Relaxed structures from a DFT study of these cases:
- a 2-atom Rh cluster on W(110)
- a single Rh adatom on W(110)
- a 3-atom Rh cluster on W(110)
- a 4-atom Rh cluster on W(110)
- a 5-atom Rh cluster on W(110)
- a 6-atom Rh cluster on W(110)

They can include metastable forms and reference structures, such as a clean host or a free molecule. Learned potentials proposed many of the starting structures, and made any amorphous part.

A slab (Rh3W96, net moment 1.5 μB), relaxed in r2SCAN+rVV10 with the first 48 atoms held:
99
Lattice="10.9521 -7.7443 0 7.3014 10.3257 0 0 0 25.2" pbc="T T F"
W 7.301 -5.163 2
W 10.039 -5.163 2
W 3.651 -2.581 2
W 6.389 -2.581 2
W 9.127 -2.581 2
W 11.865 -2.581 2
W 0 0 2
W 2.738 0 2
W 5.476 0 2
W 8.214 0 2
W 10.952 0 2
W 13.69 0 2
W 1.825 2.581 2
W 4.563 2.581 2
W 7.301 2.581 2
W 10.039 2.581 2
W 12.778 2.581 2
W 15.516 2.581 2
W 3.651 5.163 2
W 6.389 5.163 2
W 9.127 5.163 2
W 11.865 5.163 2
W 5.476 7.744 2
W 8.214 7.744 2
W 9.127 -6.454 4.236
W 5.476 -3.872 4.236
W 8.214 -3.872 4.236
W 10.952 -3.872 4.236
W 1.825 -1.291 4.236
W 4.563 -1.291 4.236
W 7.301 -1.291 4.236
W 10.039 -1.291 4.236
W 12.778 -1.291 4.236
W 0.913 1.291 4.236
W 3.651 1.291 4.236
W 6.389 1.291 4.236
W 9.127 1.291 4.236
W 11.865 1.291 4.236
W 14.603 1.291 4.236
W 2.738 3.872 4.236
W 5.476 3.872 4.236
W 8.214 3.872 4.236
W 10.952 3.872 4.236
W 13.69 3.872 4.236
W 4.563 6.454 4.236
W 7.301 6.454 4.236
W 10.039 6.454 4.236
W 6.389 9.035 4.236
W 10.953 -7.74 6.484
W 7.295 -5.155 6.49
W 10.033 -5.156 6.49
W 6.385 -2.579 6.5
W 9.121 -2.572 6.487
W 11.864 -2.586 6.484
W 2.744 -0.009 6.488
W 5.48 -0.003 6.5
W 8.223 0.027 6.457
W 10.958 -0.003 6.478
W 13.693 -0.005 6.477
W 16.426 0.005 6.478
W 1.831 2.575 6.49
W 4.57 2.573 6.49
W 7.31 2.603 6.456
W 10.046 2.582 6.476
W 12.783 2.572 6.477
W 15.519 2.589 6.48
W 11.856 5.142 6.456
W 3.648 5.155 6.48
W 6.383 5.172 6.477
W 9.12 5.163 6.476
W 8.208 7.747 6.478
W 10.942 7.718 6.457
W 9.126 -6.437 8.646
W 10.94 -3.869 8.646
W 10.043 -1.278 8.634
W 12.784 -1.304 8.641
W 15.507 -1.282 8.639
W 0.925 1.288 8.646
W 9.15 1.313 8.62
W 11.879 1.28 8.643
W 14.611 1.282 8.639
W 17.335 1.304 8.641
W 2.739 3.856 8.646
W 5.474 3.893 8.639
W 8.213 3.886 8.627
W 10.952 3.857 8.627
W 13.692 3.851 8.638
W 10.015 6.431 8.621
W 7.287 6.464 8.643
W 9.124 9.022 8.635
W 8.191 -3.835 8.709
W 4.529 -1.366 8.702
W 7.336 -1.216 8.703
W 3.675 1.254 8.708
W 6.424 1.366 8.678
W 12.74 6.377 8.674
Rh 6.383 -2.597 10.502
Rh 5.501 0 10.503
Rh 5.99 -1.283 12.565

A slab (Rh3W96), relaxed in RPBE with the first 48 atoms held:
99
Lattice="11.0765 -7.8323 0 7.3843 10.443 0 0 0 25.4863" pbc="T T F"
W 7.384 -5.222 2.023
W 10.153 -5.222 2.023
W 3.692 -2.61 2.023
W 6.462 -2.61 2.023
W 9.231 -2.61 2.023
W 12 -2.61 2.023
W 0 0 2.023
W 2.769 0 2.023
W 5.538 0 2.023
W 8.307 0 2.023
W 11.076 0 2.023
W 13.846 0 2.023
W 1.846 2.61 2.023
W 4.615 2.61 2.023
W 7.384 2.61 2.023
W 10.153 2.61 2.023
W 12.923 2.61 2.023
W 15.692 2.61 2.023
W 3.693 5.222 2.023
W 6.462 5.222 2.023
W 9.231 5.222 2.023
W 12 5.222 2.023
W 5.538 7.832 2.023
W 8.307 7.832 2.023
W 9.231 -6.527 4.284
W 5.538 -3.916 4.284
W 8.307 -3.916 4.284
W 11.076 -3.916 4.284
W 1.846 -1.306 4.284
W 4.615 -1.306 4.284
W 7.384 -1.306 4.284
W 10.153 -1.306 4.284
W 12.923 -1.306 4.284
W 0.923 1.306 4.284
W 3.692 1.306 4.284
W 6.462 1.306 4.284
W 9.231 1.306 4.284
W 12 1.306 4.284
W 14.769 1.306 4.284
W 2.769 3.916 4.284
W 5.538 3.916 4.284
W 8.307 3.916 4.284
W 11.076 3.916 4.284
W 13.846 3.916 4.284
W 4.615 6.527 4.284
W 7.384 6.527 4.284
W 10.153 6.527 4.284
W 6.462 9.138 4.284
W 10.153 -5.249 6.536
W 14.772 -2.583 6.529
W 13.852 0.026 6.522
W 4.615 2.638 6.536
W 12.918 2.623 6.547
W 15.688 2.613 6.547
W 6.465 5.219 6.547
W 9.235 5.209 6.547
W 5.538 7.832 6.542
W 8.301 7.807 6.522
W 7.381 10.416 6.529
W 7.381 -5.216 6.556
W 3.686 -2.598 6.565
W 6.457 -2.6 6.564
W 9.241 -2.626 6.57
W 12.005 -2.62 6.582
W 2.764 0.009 6.582
W 5.527 0.015 6.57
W 8.311 -0.011 6.564
W 11.082 -0.013 6.565
W 1.846 2.611 6.592
W 7.387 2.606 6.556
W 10.155 2.6 6.553
W 11.998 5.233 6.553
W 5.526 -3.889 8.731
W 8.314 -3.936 8.729
W 7.384 -1.305 8.736
W 15.703 -1.277 8.709
W 6.455 1.326 8.729
W 9.243 1.278 8.731
W 12.001 1.326 8.736
W 14.758 1.326 8.718
W 5.544 3.944 8.715
W 8.316 3.903 8.732
W 11.076 3.916 8.735
W 13.837 3.929 8.732
W 16.609 3.888 8.715
W 7.395 6.507 8.718
W 10.152 6.507 8.736
W 6.45 9.109 8.71
W 11.063 -4.016 8.824
W 13.888 -3.814 8.803
W 10.173 -1.35 8.802
W 4.596 -1.26 8.803
W 12.961 -1.218 8.771
W 0.881 1.204 8.803
W 3.706 1.406 8.824
W 9.192 9.051 8.771
Rh 11.998 -2.515 10.635
Rh 2.772 -0.097 10.635
Rh 1.847 2.61 10.652

A slab (Rh3W96), relaxed in PBEsol with the first 48 atoms held:
99
Lattice="10.9275 -7.7269 0 7.285 10.3025 0 0 0 25.1433" pbc="T T F"
W 7.285 -5.151 1.995
W 10.017 -5.151 1.995
W 3.643 -2.575 1.995
W 6.375 -2.575 1.995
W 9.106 -2.575 1.995
W 11.838 -2.575 1.995
W 0 0 1.995
W 2.732 0 1.995
W 5.464 0 1.995
W 8.195 0 1.995
W 10.927 0 1.995
W 13.659 0 1.995
W 1.821 2.575 1.995
W 4.553 2.575 1.995
W 7.285 2.575 1.995
W 10.017 2.575 1.995
W 12.749 2.575 1.995
W 15.481 2.575 1.995
W 3.643 5.151 1.995
W 6.375 5.151 1.995
W 9.106 5.151 1.995
W 11.838 5.151 1.995
W 5.464 7.727 1.995
W 8.195 7.727 1.995
W 9.106 -6.439 4.227
W 5.464 -3.863 4.227
W 8.195 -3.863 4.227
W 10.927 -3.863 4.227
W 1.821 -1.288 4.227
W 4.553 -1.288 4.227
W 7.285 -1.288 4.227
W 10.017 -1.288 4.227
W 12.749 -1.288 4.227
W 0.911 1.288 4.227
W 3.643 1.288 4.227
W 6.375 1.288 4.227
W 9.106 1.288 4.227
W 11.838 1.288 4.227
W 14.57 1.288 4.227
W 2.732 3.863 4.227
W 5.464 3.863 4.227
W 8.195 3.863 4.227
W 10.927 3.863 4.227
W 13.659 3.863 4.227
W 4.553 6.439 4.227
W 7.285 6.44 4.227
W 10.017 6.44 4.227
W 6.375 9.015 4.227
W 10.015 -5.177 6.444
W 14.575 -2.549 6.437
W 13.664 0.025 6.431
W 4.554 2.602 6.444
W 8.19 7.702 6.431
W 7.28 10.276 6.437
W 7.282 -5.146 6.465
W 3.638 -2.564 6.473
W 6.371 -2.564 6.473
W 9.116 -2.59 6.479
W 11.842 -2.583 6.491
W 2.728 0.008 6.492
W 5.454 0.015 6.479
W 8.199 -0.011 6.473
W 10.932 -0.012 6.473
W 1.821 2.576 6.5
W 7.288 2.57 6.465
W 10.018 2.564 6.461
W 12.744 2.588 6.456
W 15.476 2.578 6.456
W 6.378 5.149 6.455
W 9.111 5.139 6.456
W 11.836 5.163 6.46
W 5.464 7.727 6.451
W 8.2 -3.882 8.615
W 5.451 -3.837 8.614
W 7.285 -1.288 8.621
W 15.495 -1.259 8.594
W 12.79 -1.19 8.648
W 6.37 1.306 8.615
W 9.119 1.261 8.614
W 11.838 1.311 8.62
W 14.56 1.309 8.602
W 16.382 3.836 8.6
W 5.473 3.891 8.6
W 8.205 3.85 8.614
W 10.927 3.863 8.615
W 13.65 3.877 8.614
W 7.295 6.418 8.602
W 10.017 6.416 8.62
W 9.065 8.918 8.648
W 6.36 8.986 8.594
W 10.912 -3.974 8.698
W 13.702 -3.748 8.677
W 10.043 -1.336 8.686
W 4.527 -1.24 8.686
W 0.868 1.172 8.677
W 3.658 1.399 8.698
Rh 11.857 -2.51 10.462
Rh 2.715 -0.067 10.461
Rh 1.822 2.575 10.477

A slab (Rh3W96, net moment 1.1 μB), relaxed in RPBE with the first 48 atoms held:
99
Lattice="11.0765 -7.8323 0 7.3843 10.443 0 0 0 25.4863" pbc="T T F"
W 7.384 -5.222 2.023
W 10.153 -5.222 2.023
W 3.692 -2.61 2.023
W 6.462 -2.61 2.023
W 9.231 -2.61 2.023
W 12 -2.61 2.023
W 0 0 2.023
W 2.769 0 2.023
W 5.538 0 2.023
W 8.307 0 2.023
W 11.076 0 2.023
W 13.846 0 2.023
W 1.846 2.61 2.023
W 4.615 2.61 2.023
W 7.384 2.61 2.023
W 10.153 2.61 2.023
W 12.923 2.61 2.023
W 15.692 2.61 2.023
W 3.693 5.222 2.023
W 6.462 5.222 2.023
W 9.231 5.222 2.023
W 12 5.222 2.023
W 5.538 7.832 2.023
W 8.307 7.832 2.023
W 9.231 -6.527 4.284
W 5.538 -3.916 4.284
W 8.307 -3.916 4.284
W 11.076 -3.916 4.284
W 1.846 -1.306 4.284
W 4.615 -1.306 4.284
W 7.384 -1.306 4.284
W 10.153 -1.306 4.284
W 12.923 -1.306 4.284
W 0.923 1.306 4.284
W 3.692 1.306 4.284
W 6.462 1.306 4.284
W 9.231 1.306 4.284
W 12 1.306 4.284
W 14.769 1.306 4.284
W 2.769 3.916 4.284
W 5.538 3.916 4.284
W 8.307 3.916 4.284
W 11.076 3.916 4.284
W 13.846 3.916 4.284
W 4.615 6.527 4.284
W 7.384 6.527 4.284
W 10.153 6.527 4.284
W 6.462 9.138 4.284
W 8.315 0.028 6.529
W 13.848 -0.005 6.55
W 7.393 2.633 6.527
W 10.16 2.611 6.548
W 12.929 2.601 6.549
W 6.455 5.231 6.549
W 9.224 5.222 6.548
W 11.991 5.2 6.527
W 11.068 7.805 6.529
W 7.378 -5.213 6.563
W 10.147 -5.214 6.563
W 6.457 -2.608 6.576
W 9.223 -2.601 6.561
W 11.998 -2.616 6.557
W 0.002 0.005 6.557
W 2.777 -0.01 6.561
W 5.543 -0.003 6.576
W 11.082 -0.003 6.55
W 16.613 0.006 6.55
W 1.853 2.603 6.563
W 4.622 2.602 6.564
W 15.695 2.619 6.553
W 3.689 5.214 6.553
W 8.302 7.836 6.55
W 9.227 -6.512 8.736
W 11.063 -3.914 8.735
W 10.155 -1.292 8.723
W 12.929 -1.316 8.732
W 15.683 -1.297 8.731
W 0.938 1.303 8.735
W 9.252 1.33 8.709
W 12.014 1.295 8.732
W 14.777 1.297 8.731
W 17.532 1.317 8.732
W 2.772 3.901 8.736
W 5.538 3.939 8.73
W 8.306 3.93 8.717
W 11.076 3.902 8.717
W 13.846 3.892 8.73
W 7.37 6.537 8.733
W 10.131 6.502 8.71
W 9.229 9.124 8.724
W 8.281 -3.88 8.803
W 4.581 -1.379 8.801
W 7.418 -1.232 8.802
W 3.72 1.27 8.8
W 6.495 1.383 8.776
W 12.888 6.448 8.773
Rh 6.446 -2.631 10.632
Rh 5.583 -0.002 10.631
Rh 6.07 -1.296 12.719

A slab (Rh3W96, net moment 0.7 μB), relaxed in PBEsol with the first 48 atoms held:
99
Lattice="10.9275 -7.7269 0 7.285 10.3025 0 0 0 25.1433" pbc="T T F"
W 7.285 -5.151 1.995
W 10.017 -5.151 1.995
W 3.643 -2.575 1.995
W 6.375 -2.575 1.995
W 9.106 -2.575 1.995
W 11.838 -2.575 1.995
W 0 0 1.995
W 2.732 0 1.995
W 5.464 0 1.995
W 8.195 0 1.995
W 10.927 0 1.995
W 13.659 0 1.995
W 1.821 2.575 1.995
W 4.553 2.575 1.995
W 7.285 2.575 1.995
W 10.017 2.575 1.995
W 12.749 2.575 1.995
W 15.481 2.575 1.995
W 3.643 5.151 1.995
W 6.375 5.151 1.995
W 9.106 5.151 1.995
W 11.838 5.151 1.995
W 5.464 7.727 1.995
W 8.195 7.727 1.995
W 9.106 -6.439 4.227
W 5.464 -3.863 4.227
W 8.195 -3.863 4.227
W 10.927 -3.863 4.227
W 1.821 -1.288 4.227
W 4.553 -1.288 4.227
W 7.285 -1.288 4.227
W 10.017 -1.288 4.227
W 12.749 -1.288 4.227
W 0.911 1.288 4.227
W 3.643 1.288 4.227
W 6.375 1.288 4.227
W 9.106 1.288 4.227
W 11.838 1.288 4.227
W 14.57 1.288 4.227
W 2.732 3.863 4.227
W 5.464 3.863 4.227
W 8.195 3.863 4.227
W 10.927 3.863 4.227
W 13.659 3.863 4.227
W 4.553 6.439 4.227
W 7.285 6.44 4.227
W 10.017 6.44 4.227
W 6.375 9.015 4.227
W 8.204 0.027 6.437
W 7.293 2.597 6.436
W 11.83 5.13 6.436
W 10.919 7.701 6.437
W 10.929 -7.721 6.466
W 7.28 -5.144 6.472
W 10.011 -5.144 6.471
W 6.371 -2.574 6.484
W 9.1 -2.567 6.47
W 11.836 -2.581 6.466
W 2.738 -0.009 6.47
W 5.467 -0.002 6.484
W 10.933 -0.003 6.459
W 13.662 -0.005 6.457
W 16.389 0.006 6.457
W 1.827 2.568 6.471
W 4.558 2.568 6.472
W 10.024 2.576 6.456
W 12.755 2.566 6.457
W 15.484 2.583 6.461
W 3.639 5.144 6.461
W 6.368 5.161 6.457
W 9.099 5.151 6.456
W 8.19 7.73 6.459
W 9.104 -6.423 8.619
W 10.914 -3.861 8.619
W 10.021 -1.274 8.607
W 12.755 -1.299 8.614
W 15.472 -1.279 8.611
W 0.925 1.286 8.619
W 9.131 1.313 8.593
W 11.853 1.278 8.615
W 14.579 1.279 8.612
W 17.295 1.299 8.614
W 2.734 3.848 8.619
W 10.927 3.847 8.601
W 13.661 3.837 8.612
W 5.462 3.89 8.612
W 8.195 3.88 8.601
W 7.27 6.449 8.615
W 9.992 6.414 8.594
W 9.102 9.001 8.608
W 8.168 -3.826 8.688
W 4.518 -1.369 8.673
W 7.32 -1.207 8.674
W 3.671 1.251 8.686
W 6.411 1.373 8.652
W 12.71 6.352 8.65
Rh 6.353 -2.589 10.462
Rh 5.505 -0.003 10.462
Rh 5.981 -1.279 12.472

A slab (Rh4W96), relaxed in r2SCAN+rVV10 with the first 48 atoms held:
100
Lattice="10.9521 -7.7443 0 7.3014 10.3257 0 0 0 25.2" pbc="T T F"
W 7.301 -5.163 2
W 10.039 -5.163 2
W 3.651 -2.581 2
W 6.389 -2.581 2
W 9.127 -2.581 2
W 11.865 -2.581 2
W 0 0 2
W 2.738 0 2
W 5.476 0 2
W 8.214 0 2
W 10.952 0 2
W 13.69 0 2
W 1.825 2.581 2
W 4.563 2.581 2
W 7.301 2.581 2
W 10.039 2.581 2
W 12.778 2.581 2
W 15.516 2.581 2
W 3.651 5.163 2
W 6.389 5.163 2
W 9.127 5.163 2
W 11.865 5.163 2
W 5.476 7.744 2
W 8.214 7.744 2
W 9.127 -6.454 4.236
W 5.476 -3.872 4.236
W 8.214 -3.872 4.236
W 10.952 -3.872 4.236
W 1.825 -1.291 4.236
W 4.563 -1.291 4.236
W 7.301 -1.291 4.236
W 10.039 -1.291 4.236
W 12.778 -1.291 4.236
W 0.913 1.291 4.236
W 3.651 1.291 4.236
W 6.389 1.291 4.236
W 9.127 1.291 4.236
W 11.865 1.291 4.236
W 14.603 1.291 4.236
W 2.738 3.872 4.236
W 5.476 3.872 4.236
W 8.214 3.872 4.236
W 10.952 3.872 4.236
W 13.69 3.872 4.236
W 4.563 6.454 4.236
W 7.301 6.454 4.236
W 10.039 6.454 4.236
W 6.389 9.035 4.236
W 10.011 -5.173 6.47
W 12.76 -5.162 6.496
W 3.66 -2.58 6.504
W 6.394 -2.581 6.515
W 9.122 -2.583 6.516
W 11.855 -2.583 6.505
W 14.585 -2.578 6.49
W 0.014 -0.006 6.489
W 2.756 0 6.496
W 5.504 0.011 6.47
W 8.242 0.01 6.459
W 10.978 0.009 6.456
W 13.714 0.016 6.451
W 4.55 2.588 6.489
W 7.295 2.584 6.48
W 10.038 2.58 6.47
W 12.779 2.583 6.47
W 15.522 2.579 6.48
W 9.102 5.147 6.451
W 6.372 5.161 6.478
W 11.839 5.154 6.455
W 14.575 5.153 6.459
W 5.493 7.746 6.478
W 8.231 7.74 6.49
W 0.906 1.276 8.643
W 3.657 1.306 8.643
W 6.413 1.305 8.627
W 9.158 1.301 8.622
W 11.894 1.306 8.621
W 14.627 1.294 8.628
W 5.44 3.876 8.642
W 8.19 3.869 8.628
W 10.923 3.857 8.621
W 13.659 3.862 8.622
W 16.404 3.858 8.627
W 7.292 6.44 8.646
W 4.573 6.467 8.646
W 6.425 9.032 8.643
W 8.108 -3.938 8.72
W 10.862 -3.924 8.723
W 13.622 -3.869 8.711
W 1.893 -1.293 8.711
W 4.654 -1.238 8.723
W 7.408 -1.223 8.72
W 10.134 -1.223 8.703
W 12.843 -1.223 8.676
W 9.975 6.386 8.677
W 12.684 6.386 8.701
Rh 6.363 -2.563 10.514
Rh 9.152 -2.6 10.517
Rh 11.963 -2.563 10.515
Rh 10.85 7.73 10.514

A slab (Rh4W96), relaxed in RPBE with the first 48 atoms held:
100
Lattice="11.0765 -7.8323 0 7.3843 10.443 0 0 0 25.4863" pbc="T T F"
W 7.384 -5.222 2.023
W 10.153 -5.222 2.023
W 3.692 -2.61 2.023
W 6.462 -2.61 2.023
W 9.231 -2.61 2.023
W 12 -2.61 2.023
W 0 0 2.023
W 2.769 0 2.023
W 5.538 0 2.023
W 8.307 0 2.023
W 11.076 0 2.023
W 13.846 0 2.023
W 1.846 2.61 2.023
W 4.615 2.61 2.023
W 7.384 2.61 2.023
W 10.153 2.61 2.023
W 12.923 2.61 2.023
W 15.692 2.61 2.023
W 3.693 5.222 2.023
W 6.462 5.222 2.023
W 9.231 5.222 2.023
W 12 5.222 2.023
W 5.538 7.832 2.023
W 8.307 7.832 2.023
W 9.231 -6.527 4.284
W 5.538 -3.916 4.284
W 8.307 -3.916 4.284
W 11.076 -3.916 4.284
W 1.846 -1.306 4.284
W 4.615 -1.306 4.284
W 7.384 -1.306 4.284
W 10.153 -1.306 4.284
W 12.923 -1.306 4.284
W 0.923 1.306 4.284
W 3.692 1.306 4.284
W 6.462 1.306 4.284
W 9.231 1.306 4.284
W 12 1.306 4.284
W 14.769 1.306 4.284
W 2.769 3.916 4.284
W 5.538 3.916 4.284
W 8.307 3.916 4.284
W 11.076 3.916 4.284
W 13.846 3.916 4.284
W 4.615 6.527 4.284
W 7.384 6.527 4.284
W 10.153 6.527 4.284
W 6.462 9.138 4.284
W 10.123 -5.23 6.544
W 5.569 0.009 6.544
W 8.338 0.009 6.532
W 11.105 0.009 6.527
W 13.871 0.017 6.52
W 10.152 2.609 6.541
W 12.924 2.613 6.541
W 6.444 5.219 6.549
W 9.205 5.204 6.52
W 11.971 5.212 6.527
W 14.737 5.213 6.532
W 5.556 7.835 6.549
W 12.903 -5.22 6.57
W 3.703 -2.609 6.582
W 6.466 -2.609 6.595
W 9.225 -2.612 6.595
W 11.989 -2.612 6.582
W 14.75 -2.607 6.563
W 0.014 -0.006 6.561
W 2.788 -0.001 6.569
W 4.601 2.617 6.561
W 7.378 2.612 6.552
W 15.698 2.609 6.552
W 8.326 7.829 6.563
W 0.914 1.292 8.731
W 3.7 1.319 8.731
W 6.487 1.318 8.716
W 9.264 1.316 8.712
W 12.032 1.319 8.71
W 14.793 1.309 8.718
W 5.505 3.922 8.733
W 8.283 3.913 8.718
W 11.044 3.902 8.71
W 13.812 3.905 8.711
W 16.589 3.904 8.716
W 4.626 6.543 8.736
W 7.373 6.511 8.736
W 6.494 9.132 8.733
W 8.195 -3.986 8.819
W 10.983 -3.967 8.822
W 13.785 -3.913 8.804
W 1.907 -1.308 8.804
W 4.707 -1.255 8.822
W 7.497 -1.237 8.819
W 10.255 -1.234 8.803
W 12.992 -1.235 8.771
W 10.084 6.457 8.772
W 12.822 6.456 8.804
Rh 6.423 -2.584 10.644
Rh 9.265 -2.635 10.643
Rh 12.136 -2.61 10.641
Rh 10.939 7.831 10.642

A slab (Rh4W96), relaxed in PBEsol with the first 48 atoms held:
100
Lattice="10.9275 -7.7269 0 7.285 10.3025 0 0 0 25.1433" pbc="T T F"
W 7.285 -5.151 1.995
W 10.017 -5.151 1.995
W 3.643 -2.575 1.995
W 6.375 -2.575 1.995
W 9.106 -2.575 1.995
W 11.838 -2.575 1.995
W 0 0 1.995
W 2.732 0 1.995
W 5.464 0 1.995
W 8.195 0 1.995
W 10.927 0 1.995
W 13.659 0 1.995
W 1.821 2.575 1.995
W 4.553 2.575 1.995
W 7.285 2.575 1.995
W 10.017 2.575 1.995
W 12.749 2.575 1.995
W 15.481 2.575 1.995
W 3.643 5.151 1.995
W 6.375 5.151 1.995
W 9.106 5.151 1.995
W 11.838 5.151 1.995
W 5.464 7.727 1.995
W 8.195 7.727 1.995
W 9.106 -6.439 4.227
W 5.464 -3.863 4.227
W 8.195 -3.863 4.227
W 10.927 -3.863 4.227
W 1.821 -1.288 4.227
W 4.553 -1.288 4.227
W 7.285 -1.288 4.227
W 10.017 -1.288 4.227
W 12.749 -1.288 4.227
W 0.911 1.288 4.227
W 3.643 1.288 4.227
W 6.375 1.288 4.227
W 9.106 1.288 4.227
W 11.838 1.288 4.227
W 14.57 1.288 4.227
W 2.732 3.863 4.227
W 5.464 3.863 4.227
W 8.195 3.863 4.227
W 10.927 3.863 4.227
W 13.659 3.863 4.227
W 4.553 6.439 4.227
W 7.285 6.44 4.227
W 10.017 6.44 4.227
W 6.375 9.015 4.227
W 8.226 0.01 6.441
W 10.955 0.01 6.436
W 13.684 0.016 6.43
W 10.015 2.574 6.45
W 12.75 2.578 6.45
W 9.081 5.135 6.43
W 11.81 5.142 6.436
W 14.54 5.142 6.44
W 9.987 -5.161 6.451
W 12.729 -5.151 6.479
W 3.653 -2.574 6.49
W 6.379 -2.574 6.502
W 9.101 -2.577 6.502
W 11.828 -2.577 6.49
W 14.552 -2.573 6.471
W 0.015 -0.006 6.471
W 2.751 0 6.479
W 5.494 0.01 6.452
W 4.538 2.582 6.471
W 7.278 2.578 6.46
W 15.487 2.573 6.46
W 6.356 5.149 6.457
W 5.481 7.729 6.458
W 8.213 7.724 6.471
W 0.904 1.271 8.618
W 3.649 1.305 8.618
W 6.398 1.304 8.602
W 9.139 1.301 8.597
W 11.87 1.305 8.595
W 14.596 1.292 8.602
W 10.895 3.846 8.595
W 13.627 3.85 8.597
W 16.367 3.847 8.602
W 5.429 3.869 8.616
W 8.17 3.859 8.602
W 7.271 6.424 8.619
W 4.567 6.454 8.619
W 6.409 9.009 8.616
W 8.069 -3.937 8.698
W 10.822 -3.922 8.699
W 13.59 -3.853 8.686
W 1.892 -1.298 8.687
W 4.659 -1.23 8.7
W 7.411 -1.215 8.698
W 10.131 -1.214 8.68
W 12.828 -1.212 8.651
W 9.938 6.364 8.65
W 12.635 6.365 8.681
Rh 6.353 -2.558 10.476
Rh 9.125 -2.591 10.476
Rh 11.917 -2.555 10.468
Rh 10.847 7.705 10.469

A slab (Rh5W96), relaxed in r2SCAN+rVV10 with the first 48 atoms held:
101
Lattice="10.9521 -7.7443 0 7.3014 10.3257 0 0 0 25.2" pbc="T T F"
W 7.301 -5.163 2
W 10.039 -5.163 2
W 3.651 -2.581 2
W 6.389 -2.581 2
W 9.127 -2.581 2
W 11.865 -2.581 2
W 0 0 2
W 2.738 0 2
W 5.476 0 2
W 8.214 0 2
W 10.952 0 2
W 13.69 0 2
W 1.825 2.581 2
W 4.563 2.581 2
W 7.301 2.581 2
W 10.039 2.581 2
W 12.778 2.581 2
W 15.516 2.581 2
W 3.651 5.163 2
W 6.389 5.163 2
W 9.127 5.163 2
W 11.865 5.163 2
W 5.476 7.744 2
W 8.214 7.744 2
W 9.127 -6.454 4.236
W 5.476 -3.872 4.236
W 8.214 -3.872 4.236
W 10.952 -3.872 4.236
W 1.825 -1.291 4.236
W 4.563 -1.291 4.236
W 7.301 -1.291 4.236
W 10.039 -1.291 4.236
W 12.778 -1.291 4.236
W 0.913 1.291 4.236
W 3.651 1.291 4.236
W 6.389 1.291 4.236
W 9.127 1.291 4.236
W 11.865 1.291 4.236
W 14.603 1.291 4.236
W 2.738 3.872 4.236
W 5.476 3.872 4.236
W 8.214 3.872 4.236
W 10.952 3.872 4.236
W 13.69 3.872 4.236
W 4.563 6.454 4.236
W 7.301 6.454 4.236
W 10.039 6.454 4.236
W 6.389 9.035 4.236
W 10.011 -5.182 6.453
W 12.748 -5.175 6.455
W 3.68 -2.569 6.455
W 6.418 -2.563 6.453
W 9.15 -2.585 6.486
W 11.88 -2.584 6.501
W 2.738 0 6.47
W 5.48 0.002 6.475
W 8.227 -0.006 6.485
W 10.972 -0.007 6.492
W 13.72 0.013 6.471
W 4.533 2.574 6.459
W 7.269 2.571 6.466
W 10.01 2.569 6.471
W 12.758 2.588 6.492
W 15.503 2.588 6.485
W 18.25 2.579 6.475
W 3.657 5.165 6.516
W 6.389 5.163 6.519
W 9.121 5.16 6.516
W 11.85 5.165 6.501
W 14.58 5.166 6.486
W 5.508 7.755 6.466
W 8.245 7.751 6.459
W 11.836 -6.475 8.62
W 8.214 -3.872 8.645
W 1.864 -1.288 8.624
W 4.593 -1.269 8.619
W 7.341 -1.29 8.629
W 3.612 1.288 8.624
W 6.358 1.282 8.625
W 9.117 1.266 8.63
W 11.865 1.291 8.637
W 14.613 1.315 8.63
W 16.389 3.872 8.629
W 6.42 9.044 8.625
W 10.895 -3.943 8.675
W 13.595 -3.945 8.706
W 5.534 -3.801 8.676
W 10.106 -1.294 8.705
W 12.873 -1.244 8.724
W 5.356 3.813 8.725
W 8.106 3.799 8.721
W 10.857 3.825 8.723
W 13.623 3.876 8.705
W 4.672 6.528 8.721
W 7.422 6.514 8.724
W 10.134 6.527 8.707
Rh 11.749 -2.599 10.518
Rh 14.554 -2.548 10.515
Rh 9.174 5.129 10.516
Rh 6.388 5.164 10.519
Rh 11.976 5.183 10.519
